Relaxed crystal structures

CaMg3GeN4 (Cm), relaxed in r2SCAN:
{"group": "Cm", "cell": {"a": 11.379, "b": 3.296, "c": 8.249, "beta": 132}, "sites": [["Ca", "2a", 0, 0, 0], ["Mg", "2a", 0.1413, 0, 0.7886], ["Mg", "2a", 0.3381, 0, 0.5367], ["Mg", "2a", 0.7895, 0, 0.152], ["Ge", "2a", 0.5855, 0, 0.3784], ["N", "2a", 0.1395, 0, 0.5378], ["N", "2a", 0.3815, 0, 0.1127], ["N", "2a", 0.5566, 0, 0.8377], ["N", "2a", 0.7256, 0, 0.3329]]}

Ac2Mg3N4 (P-3m1), relaxed in r2SCAN:
{"group": "P-3m1", "cell": {"a": 7.595, "c": 6.051}, "sites": [["Ac", "1a", 0, 0, 0], ["Ac", "3e", 0.5, 0, 0], ["Mg", "6i", 0.1836, 0.3672, 0.5914], ["N", "6i", 0.1595, 0.319, 0.2585], ["N", "2d", "1/3", "2/3", 0.7511]]}

LaMg3N3 (P63/m), relaxed in r2SCAN:
{"group": "P6_3/m", "cell": {"a": 8.664, "c": 3.389}, "sites": [["La", "2d", "1/3", "2/3", 0.75], ["N", "6h", 0.1295, 0.7067, 0.25], ["Mg", "6h", 0.3117, 0.9761, 0.25]]}

LaMg3N3 (P-31m), relaxed in r2SCAN:
{"group": "P-31m", "cell": {"a": 6.16, "c": 6.245}, "sites": [["La", "2c", "1/3", "2/3", 0], ["N", "6k", 0.3501, 0, 0.2769], ["Mg", "6k", 0.3196, 0, 0.6399]]}

LaMg3N3 (P63/mmc), relaxed in r2SCAN:
{"group": "P6_3/mmc", "cell": {"a": 3.57, "c": 18.15}, "sites": [["La", "2a", 0, 0, 0], ["N", "4f", "1/3", "2/3", 0.0861], ["Mg", "4f", "2/3", "1/3", 0.1375], ["Mg", "2c", "1/3", "2/3", 0.25], ["N", "2d", "2/3", "1/3", 0.25]]}

AcMg3N3 (P63/mmc), relaxed in r2SCAN:
{"group": "P6_3/mmc", "cell": {"a": 3.623, "c": 18.486}, "sites": [["Ac", "2a", 0, 0, 0], ["N", "4f", "1/3", "2/3", 0.0897], ["Mg", "4f", "2/3", "1/3", 0.1401], ["Mg", "2c", "1/3", "2/3", 0.25], ["N", "2d", "2/3", "1/3", 0.25]]}

Mg2SbN3 (Aem2), relaxed in r2SCAN:
{"group": "Aem2", "cell": {"a": 6.02, "b": 10.556, "c": 5.351}, "sites": [["Mg", "8d", 0.8324, 0.0898, 0], ["Sb", "4c", 0.3251, 0.25, -0.0055], ["N", "8d", 0.1711, 0.0975, 0.8885], ["N", "4c", 0.6472, 0.25, 0.8752]]}

LaMg2ZnN3 (P63/mmc), relaxed in r2SCAN:
{"group": "P6_3/mmc", "cell": {"a": 3.507, "c": 18.426}, "sites": [["La", "2a", 0, 0, 0], ["N", "4f", "1/3", "2/3", 0.0857], ["Mg", "4f", "2/3", "1/3", 0.1376], ["Zn", "2c", "1/3", "2/3", 0.25], ["N", "2d", "2/3", "1/3", 0.25]]}

Mg4CdZnN4 (P4/mmm), relaxed in r2SCAN:
{"group": "P4/mmm", "cell": {"a": 3.921, "c": 10.789}, "sites": [["Zn", "1a", 0, 0, 0], ["Cd", "1d", 0.5, 0.5, 0.5], ["N", "2g", 0, 0, 0.1679], ["N", "2h", 0.5, 0.5, 0.3114], ["Mg", "4i", 0, 0.5, 0.2398]]}

Mg4CdZnN4 (R-3m), relaxed in r2SCAN:
{"group": "R-3m", "cell": {"a": 3.603, "c": 38.026}, "sites": [["Zn", "3a", 0, 0, 0], ["Cd", "3b", 0, 0, 0.5], ["N", "6c", 0, 0, 0.0478], ["N", "6c", 0, 0, 0.4461], ["Mg", "6c", 0, 0, 0.1047], ["Mg", "6c", 0, 0, 0.3891]]}

Mg4CdZnN4 (I212121), relaxed in r2SCAN:
{"group": "I2_12_12_1", "cell": {"a": 10.032, "b": 10.006, "c": 10.079}, "sites": [["Cd", "8d", 0.3962, 0.1615, 0.3833], ["Mg", "8d", 0.3746, 0.3913, 0.1447], ["Mg", "8d", 0.1515, 0.3851, 0.3794], ["Zn", "8d", 0.6027, 0.8459, 0.6169], ["Mg", "8d", 0.6207, 0.6109, 0.8431], ["Mg", "8d", 0.8508, 0.618, 0.6095], ["N", "8d", 0.2435, 0.2518, 0.2374], ["N", "4a", 0.9727, 0, 0.25], ["N", "4a", 0.4829, 0, 0.25], ["N", "4b", 0.25, 0.9773, 0], ["N", "4b", 0.25, 0.4776, 0], ["N", "4c", 0, 0.25, 0.9709], ["N", "4c", 0, 0.25, 0.4426]]}

Mg4CdZnN4 (Cmmm), relaxed in r2SCAN:
{"group": "Cmmm", "cell": {"a": 10.784, "b": 5.549, "c": 5.547}, "sites": [["Zn", "2a", 0, 0, 0], ["Cd", "2c", 0.5, 0, 0.5], ["N", "4g", 0.1703, 0, 0], ["N", "4h", 0.3139, 0, 0.5], ["Mg", "8m", 0.25, 0.25, 0.2491]]}
